Relaxed surfaces of TeY2Si2Mg2 (P63/mmc)

Miller indices refer to the conventional cell with roughly a = 4.3 Å, c = 21.4 Å. A slab's termination, or an adsorbate's site, needn't be the most stable one. Unless it was free, the lattice is the bulk crystal's, which may come from another functional.

A (0001) slab (4 Mg, 4 Si, 2 Te and 4 Y atoms), relaxed in r2SCAN+rVV10:
14
Lattice="4.3233 0 0 -2.1617 3.7441 0 0 0 34.8784" pbc="T T F"
Mg 0 2.496 7.786
Si 2.162 1.248 8.576
Y 0 0 10.055
Te 0 2.496 12.082
Y 0 0 14.106
Si 2.162 1.248 15.574
Mg 0 2.496 16.515
Mg 2.162 1.248 18.363
Si 0 2.496 19.305
Y 0 0 20.772
Te 2.162 1.248 22.796
Y 0 0 24.823
Si 0 2.496 26.302
Mg 2.162 1.248 27.092

A (0001) slab (8 Mg, 8 Si, 4 Te and 8 Y atoms), relaxed in r2SCAN+rVV10:
28
Lattice="4.3233 0 0 0 7.4882 0 0 0 36.7254" pbc="T T F"
Te 2.162 1.422 7.756
Y 0 0.215 9.544
Y 2.162 3.581 9.798
Si 2.162 6.221 10.994
Si 0 2.501 11.253
Mg 0 5.05 12.024
Mg 2.162 1.167 12.113
Mg 2.162 6.187 13.899
Mg 0 2.492 13.966
Si 2.162 1.207 14.872
Si 0 4.978 14.864
Y 2.162 3.725 16.336
Y 0 7.457 16.341
Te 0 2.47 18.355
Te 2.162 6.214 18.371
Y 2.162 3.712 20.384
Y 0 7.47 20.389
Si 2.162 1.234 21.862
Si 0 4.951 21.853
Mg 0 2.443 22.826
Mg 2.162 6.236 22.759
Mg 0 4.911 24.612
Mg 2.162 1.306 24.702
Si 2.162 6.245 25.472
Si 0 2.477 25.731
Y 0 7.325 26.927
Y 2.162 3.959 27.181
Te 0 5.166 28.97

A (10-10) slab (12 Mg, 12 Si, 6 Te and 12 Y atoms), relaxed in r2SCAN+rVV10:
42
Lattice="4.3233 0 0 0 21.4254 0 0 0 29.0283" pbc="T T F"
Te 0 5.356 7.854
Y 2.162 3.469 9.152
Y 2.162 7.244 9.152
Si 0 1.891 10.137
Si 0 8.822 10.137
Mg 0 11.541 10.279
Mg 0 20.597 10.279
Si 2.162 12.597 11.298
Si 2.162 19.541 11.298
Mg 2.162 0.941 11.391
Mg 2.162 9.771 11.391
Te 2.162 5.356 11.609
Y 0 13.934 12.644
Y 0 18.204 12.644
Y 0 3.287 12.723
Y 0 7.425 12.723
Te 2.162 16.069 13.689
Mg 2.162 11.618 13.813
Mg 2.162 20.52 13.813
Si 2.162 1.836 13.93
Si 2.162 8.877 13.93
Si 0 12.548 15.098
Si 0 19.59 15.098
Mg 0 0.905 15.216
Mg 0 9.807 15.216
Te 0 5.356 15.339
Y 2.162 14 16.305
Y 2.162 18.138 16.305
Y 2.162 3.221 16.384
Y 2.162 7.492 16.384
Te 0 16.069 17.42
Mg 0 11.654 17.638
Mg 0 20.484 17.638
Si 0 1.885 17.73
Si 0 8.828 17.73
Mg 2.162 0.828 18.749
Mg 2.162 9.884 18.749
Si 2.162 12.604 18.891
Si 2.162 19.534 18.891
Y 0 14.182 19.876
Y 0 17.956 19.876
Te 2.162 16.069 21.174

A (10-11) slab (12 Mg, 12 Si, 6 Te and 12 Y atoms), relaxed in r2SCAN+rVV10 with the first 21 atoms held:
42
Lattice="4.3233 0 0 2.1617 21.75 0 0 0 29.0897" pbc="T T F"
Te 4.323 14.97 11.953
Mg 2.162 8.569 12.101
Y 4.323 1.994 12.219
Si 2.162 11.315 12.581
Mg 4.323 19.336 12.716
Y 4.323 5.981 12.916
Si 2.162 0.333 13.196
Si 2.162 18.195 13.783
Y 4.323 12.547 14.063
Mg 2.162 20.941 14.263
Si 2.162 7.212 14.398
Y 4.323 16.534 14.76
Mg 2.162 9.959 14.878
Te 4.323 3.558 15.026
Te 2.162 14.325 15.641
Mg 4.323 7.924 15.789
Y 2.162 1.349 15.907
Si 4.323 10.671 16.269
Mg 2.162 18.692 16.404
Y 2.162 5.336 16.604
Si 2.162 21.438 16.884
Te 4.323 4.812 7.833
Y 2.162 2.694 8.756
Mg 2.162 19.947 9.237
Y 2.162 6.477 9.405
Si 4.323 0.969 9.465
Si 4.323 18.761 10.081
Mg 4.323 21.554 10.559
Si 4.323 7.863 10.676
Y 2.162 17.068 11.191
Mg 4.323 10.521 11.362
Te 2.162 4.185 11.469
Si 4.323 17.568 17.589
Y 2.162 11.929 17.678
Mg 4.323 20.292 17.778
Si 4.323 6.487 18.151
Y 2.162 15.891 18.23
Mg 4.323 9.243 18.509
Mg 2.162 7.265 19.365
Te 4.323 13.782 19.363
Si 2.162 9.959 20.042
Y 4.323 11.336 20.998

A (10-12) slab (12 Mg, 12 Si, 6 Te and 12 Y atoms), relaxed in r2SCAN+rVV10:
42
Lattice="4.3233 0 0 0 22.6962 0 0 0 28.1024" pbc="T T F"
Y 0 6.693 8.093
Si 2.162 7.89 9.253
Te 0 4.058 9.36
Mg 0 20.064 9.782
Y 2.162 1.816 10.147
Mg 2.162 10.474 10.274
Si 2.162 18.772 10.413
Si 0 0.061 10.456
Mg 0 8.381 10.878
Y 2.162 5.62 11.318
Y 0 16.995 11.314
Mg 2.162 21.427 11.367
Si 0 11.015 11.592
Te 2.162 14.805 11.736
Si 0 6.648 12.901
Te 2.162 2.979 12.955
Mg 2.162 18.95 13.106
Y 2.162 12.101 13.195
Y 0 0.607 13.434
Mg 0 9.35 13.714
Si 2.162 21.522 14.035
Si 0 17.694 14.068
Mg 2.162 7.169 14.389
Y 2.162 15.913 14.669
Y 0 4.419 14.908
Mg 0 20.266 14.996
Te 0 13.541 15.147
Si 2.162 9.872 15.201
Te 0 1.715 16.367
Si 2.162 5.505 16.511
Mg 0 17.789 16.736
Y 0 10.9 16.784
Y 2.162 22.221 16.788
Mg 2.162 8.138 17.224
Si 2.162 16.459 17.646
Si 0 20.444 17.689
Mg 0 6.046 17.829
Y 0 14.704 17.956
Mg 2.162 19.152 18.321
Te 2.162 12.461 18.742
Si 0 8.63 18.85
Y 2.162 9.827 20.009

A (0001) slab (4 Mg, 4 Si, 2 Te and 4 Y atoms), relaxed in RPBE:
14
Lattice="4.3801 0 0 -2.19 3.7933 0 0 0 35.0927" pbc="T T F"
Mg 2.19 1.264 7.816
Si 0 2.529 8.597
Y 0 0 10.079
Te 2.19 1.264 12.132
Y 0 0 14.187
Si 0 2.529 15.654
Mg 2.19 1.264 16.607
Mg 0 2.529 18.486
Si 2.19 1.264 19.439
Y 0 0 20.906
Te 0 2.529 22.961
Y 0 0 25.013
Si 2.19 1.264 26.495
Mg 0 2.529 27.276

A (0001) slab with N added as an adsorbate (12 Mg, 1 N, 12 Si, 6 Te and 12 Y atoms), relaxed in RPBE with the first 33 atoms held:
43
Lattice="0 7.5865 0 -6.5701 3.7933 0 0 0 35.0927" pbc="T T F"
Mg -2.19 1.264 6.566
Mg -4.38 5.058 6.566
Mg 0 5.058 6.566
Si -4.38 2.529 7.347
Si 0 2.529 7.347
Si -2.19 6.322 7.347
Y 0 0 8.829
Y -2.19 3.793 8.829
Y -4.38 7.587 8.829
Te -2.19 1.264 10.882
Te -4.38 5.058 10.882
Te 0 5.058 10.882
Y 0 0 12.937
Y -2.19 3.793 12.937
Y -4.38 7.587 12.937
Si -4.38 2.529 14.404
Si 0 2.529 14.404
Si -2.19 6.322 14.404
Mg -2.19 1.264 15.357
Mg -4.38 5.058 15.357
Mg 0 5.058 15.357
Mg -4.38 2.529 17.236
Mg 0 2.529 17.236
Mg -2.19 6.322 17.236
Si -2.19 1.264 18.189
Si -4.38 5.058 18.189
Si 0 5.058 18.189
Y 0 0 19.656
Y -2.19 3.793 19.656
Y -4.38 7.587 19.656
Te -4.38 2.529 21.711
Te 0 2.529 21.711
Te -2.19 6.322 21.711
Y -2.14 3.72 23.704
Y -4.418 7.667 23.704
Y -6.516 3.824 23.894
Si -4.219 5.15 25.145
Si -0.023 4.904 25.32
Si -2.334 8.907 25.319
N -5.578 4.365 25.972
Mg -2.087 6.381 26.099
Mg -0.079 2.349 26.187
Mg -4.575 10.135 26.186

A (0001) slab with N added as an adsorbate (12 Mg, 1 N, 12 Si, 6 Te and 12 Y atoms, net moment 0.7 μB), relaxed in RPBE with the first 33 atoms held:
43
Lattice="0 7.5865 0 -6.5701 3.7933 0 0 0 35.0927" pbc="T T F"
Mg -2.19 1.264 6.566
Mg -4.38 5.058 6.566
Mg 0 5.058 6.566
Si -4.38 2.529 7.347
Si 0 2.529 7.347
Si -2.19 6.322 7.347
Y 0 0 8.829
Y -2.19 3.793 8.829
Y -4.38 7.587 8.829
Te -2.19 1.264 10.882
Te -4.38 5.058 10.882
Te 0 5.058 10.882
Y 0 0 12.937
Y -2.19 3.793 12.937
Y -4.38 7.587 12.937
Si -4.38 2.529 14.404
Si 0 2.529 14.404
Si -2.19 6.322 14.404
Mg -2.19 1.264 15.357
Mg -4.38 5.058 15.357
Mg 0 5.058 15.357
Mg -4.38 2.529 17.236
Mg 0 2.529 17.236
Mg -2.19 6.322 17.236
Si -2.19 1.264 18.189
Si -4.38 5.058 18.189
Si 0 5.058 18.189
Y 0 0 19.656
Y -2.19 3.793 19.656
Y -4.38 7.587 19.656
Te -4.38 2.529 21.711
Te 0 2.529 21.711
Te -2.19 6.322 21.711
Y -1.964 3.659 23.819
Y -0.247 7.446 23.829
Y -4.385 7.849 23.819
Si -4.39 5.052 24.759
Si -0.005 5.051 25.555
Si -2.2 8.852 25.555
Mg -4.396 2.876 26.325
Mg -6.279 6.136 26.324
Mg -2.502 6.142 26.315
N -4.382 5.059 26.572

A (0001) slab with N added as an adsorbate (12 Mg, 1 N, 12 Si, 6 Te and 12 Y atoms, net moment 0.1 μB), relaxed in RPBE with the first 33 atoms held:
43
Lattice="0 7.5865 0 -6.5701 3.7933 0 0 0 35.0927" pbc="T T F"
Mg -2.19 1.264 6.566
Mg -4.38 5.058 6.566
Mg 0 5.058 6.566
Si -4.38 2.529 7.347
Si 0 2.529 7.347
Si -2.19 6.322 7.347
Y 0 0 8.829
Y -2.19 3.793 8.829
Y -4.38 7.587 8.829
Te -2.19 1.264 10.882
Te -4.38 5.058 10.882
Te 0 5.058 10.882
Y 0 0 12.937
Y -2.19 3.793 12.937
Y -4.38 7.587 12.937
Si -4.38 2.529 14.404
Si 0 2.529 14.404
Si -2.19 6.322 14.404
Mg -2.19 1.264 15.357
Mg -4.38 5.058 15.357
Mg 0 5.058 15.357
Mg -4.38 2.529 17.236
Mg 0 2.529 17.236
Mg -2.19 6.322 17.236
Si -2.19 1.264 18.189
Si -4.38 5.058 18.189
Si 0 5.058 18.189
Y 0 0 19.656
Y -2.19 3.793 19.656
Y -4.38 7.587 19.656
Te -4.38 2.529 21.711
Te 0 2.529 21.711
Te -2.19 6.322 21.711
Y -6.568 11.307 23.622
Y -2.259 3.805 23.803
Y -4.307 7.598 23.807
N 0 1.336 25.318
Si -1.912 1.25 25.411
Si -4.654 5.042 25.413
Si -6.567 9.003 25.362
Mg -4.226 2.511 26.186
Mg -2.336 6.304 26.184
Mg -6.566 6.769 26.487
